Relaxed structures: P42/mnm TaO2(110) on Fm-3m GeTe(111)

3 cells of TaO2(110) on 4 of GeTe(111), with [1-10] along [1-21]; the film is strained by +4.0% and −1.8% in the plane and +0.4% along its normal. The learned potential PET-MAD placed the film on the substrate, for up to three pairs of terminations. DFT then relaxed up to 6 Å on each side of the interface, with the rest of the substrate held and the rest of the film rigid, and the same atoms of each slab alone.

The interface (28 Ge, 48 O, 24 Ta and 28 Te atoms), relaxed in r2SCAN+rVV10:
128
Lattice="0 7.2808 0 -8.4071 0 0 0 0 51.84" pbc="T T F"
Ge -6.291 6.057 6.77
Ge -2.088 6.057 6.77
Te -8.393 4.823 8.141
Te -4.189 4.823 8.141
Te -6.301 1.146 8.16
Te -2.098 1.146 8.16
Ge -8.399 0.042 9.694
Ge -4.196 0.042 9.694
Ge -6.301 3.708 10.212
Ge -2.097 3.708 10.212
Te -8.403 2.41 11.677
Te -4.2 2.41 11.677
Te -6.304 6.015 11.762
Te -2.101 6.015 11.762
Ge -6.305 1.214 13.444
Ge -2.102 1.214 13.444
Ge -4.204 4.854 13.444
Ge 0 4.854 13.444
Te -4.204 0 15.16
Te 0 0 15.16
Te -6.305 3.64 15.16
Te -2.102 3.64 15.16
Ge -4.204 2.427 16.876
Ge 0 2.427 16.876
Ge -6.305 6.067 16.876
Ge -2.102 6.067 16.876
Te -6.305 1.214 18.593
Te -2.102 1.214 18.593
Te -4.204 4.854 18.593
Te 0 4.854 18.593
Ge -4.204 0 20.309
Ge 0 0 20.309
Ge -6.305 3.64 20.309
Ge -2.102 3.64 20.309
Te -4.204 2.427 22.025
Te 0 2.427 22.025
Te -6.305 6.067 22.025
Te -2.102 6.067 22.025
Ge -6.305 1.214 23.741
Ge -2.102 1.214 23.741
Ge -4.204 4.854 23.741
Ge 0 4.854 23.741
Te -4.2 0.032 25.433
Te -0.004 0.094 25.419
Te -6.291 3.678 25.402
Te -2.122 3.688 25.401
Ge -6.095 5.891 27.072
Ge -2.294 5.913 27.061
Ge -0.009 2.303 27.175
Ge -4.17 2.495 27.463
Te -6.388 1.257 28.834
Te -4.187 4.924 28.829
Te -2.017 1.266 28.922
Te -8.383 5.026 28.94
Ge -6.941 3.31 30.375
Ge -1.4 3.329 30.437
O -5.548 6.878 31.521
O -2.675 6.906 31.78
O -0.151 6.927 31.758
O -4.157 2.018 32.621
O -4.156 4.57 32.678
Ta -4.162 6.462 32.719
Ta -7.017 6.91 32.732
Ta -5.761 3.198 32.801
Ta -2.567 3.188 32.862
O -6.962 4.849 32.9
O -6.967 1.601 32.971
Ta -8.369 3.232 32.965
O -1.375 4.842 33.154
O -1.372 1.6 33.256
Ta -1.388 6.902 33.343
O -3.097 6.819 34.336
O -5.522 6.853 34.262
O -8.105 6.822 34.376
O -5.616 3.298 34.815
O -2.765 3.3 34.871
O -8.351 3.246 34.983
Ta -5.5 7.011 36.245
O -6.94 1.082 36.34
Ta -4.205 3.356 36.333
Ta -2.698 6.918 36.315
Ta -0.127 6.92 36.314
O -4.195 1.218 36.36
O -1.37 1.282 36.426
Ta -1.425 3.264 36.392
Ta -6.903 3.454 36.375
O -1.363 5.28 36.422
O -6.947 5.426 36.386
O -4.206 5.365 36.397
O -8.38 3.271 37.85
O -5.577 3.271 37.85
O -2.775 3.271 37.85
O -8.38 6.911 38.336
O -5.577 6.911 38.336
O -2.775 6.911 38.336
Ta -6.977 6.911 39.803
Ta -4.175 6.911 39.803
Ta -1.372 6.911 39.803
O -6.978 1.691 39.914
O -4.176 1.691 39.914
O -1.373 1.691 39.914
Ta -8.38 3.271 39.866
Ta -5.578 3.271 39.866
Ta -2.776 3.271 39.866
O -6.981 4.853 39.914
O -4.179 4.853 39.914
O -1.377 4.853 39.914
O -8.38 6.911 41.372
O -5.578 6.911 41.372
O -2.775 6.911 41.372
O -8.377 3.269 42.011
O -5.575 3.269 42.011
O -2.773 3.269 42.011
Ta -8.371 6.91 43.212
Ta -5.568 6.91 43.212
Ta -2.766 6.91 43.212
Ta -6.974 3.268 43.497
Ta -4.171 3.268 43.497
Ta -1.369 3.268 43.497
O -6.976 1.116 43.604
O -4.173 1.116 43.604
O -1.371 1.116 43.604
O -6.975 5.422 43.596
O -4.173 5.422 43.596
O -1.37 5.422 43.596
O -8.376 3.28 44.777
O -5.574 3.28 44.777
O -2.771 3.28 44.777

The strained slab of P42/mnm TaO2(110) alone (48 O and 24 Ta atoms), relaxed in r2SCAN+rVV10:
72
Lattice="0 7.2808 0 -8.4071 0 0 0 0 26.88" pbc="T T F"
O -2.763 7.258 6.777
O -5.823 7.242 7.011
O -8.343 0.068 7.103
O -1.387 2.435 7.834
Ta -4.269 0.015 7.947
O -1.375 4.947 7.907
O -4.25 2.052 8.014
O -4.197 5.162 7.98
Ta -1.41 6.861 8.041
Ta -2.952 3.573 8.211
Ta -8.199 3.585 8.293
Ta -5.628 3.629 8.381
O -7.048 5.248 8.48
O -6.996 1.974 8.57
Ta -7.032 0.008 8.658
O -2.799 7.234 9.503
O -5.298 7.234 9.625
O -0.331 7.186 9.66
O -2.804 3.602 10.06
O -8.385 3.59 10.214
O -5.623 3.638 10.315
O -4.173 1.507 11.648
O -1.441 1.459 11.644
Ta -8.296 7.248 11.644
Ta -2.845 7.248 11.591
Ta -5.703 7.25 11.628
O -7.022 1.614 11.745
Ta -4.094 3.616 11.697
Ta -1.474 3.602 11.657
O -7.022 5.609 11.735
O -4.171 5.712 11.662
O -1.446 5.749 11.655
Ta -7.072 3.608 11.777
O -5.617 3.609 13.185
O -2.814 3.609 13.185
O -0.012 3.609 13.185
O -5.617 7.249 13.671
O -2.814 7.249 13.671
O -0.012 7.249 13.671
Ta -7.017 7.249 15.138
Ta -4.214 7.249 15.138
Ta -1.412 7.249 15.138
O -7.018 2.028 15.249
O -4.215 2.028 15.249
O -1.413 2.028 15.249
Ta -5.617 3.609 15.201
Ta -2.815 3.609 15.201
Ta -0.013 3.609 15.201
O -7.021 5.191 15.249
O -4.219 5.191 15.249
O -1.416 5.191 15.249
O -5.617 7.249 16.707
O -2.815 7.249 16.707
O -0.013 7.249 16.707
O -5.615 3.607 17.346
O -2.812 3.607 17.346
O -0.01 3.607 17.346
Ta -5.608 7.248 18.547
Ta -2.805 7.248 18.547
Ta -0.003 7.248 18.547
Ta -7.013 3.605 18.832
Ta -4.211 3.605 18.832
Ta -1.409 3.605 18.832
O -7.015 1.453 18.939
O -4.213 1.453 18.939
O -1.411 1.453 18.939
O -7.014 5.76 18.931
O -4.212 5.76 18.931
O -1.41 5.76 18.931
O -5.613 3.618 20.112
O -2.811 3.618 20.112
O -0.008 3.618 20.112
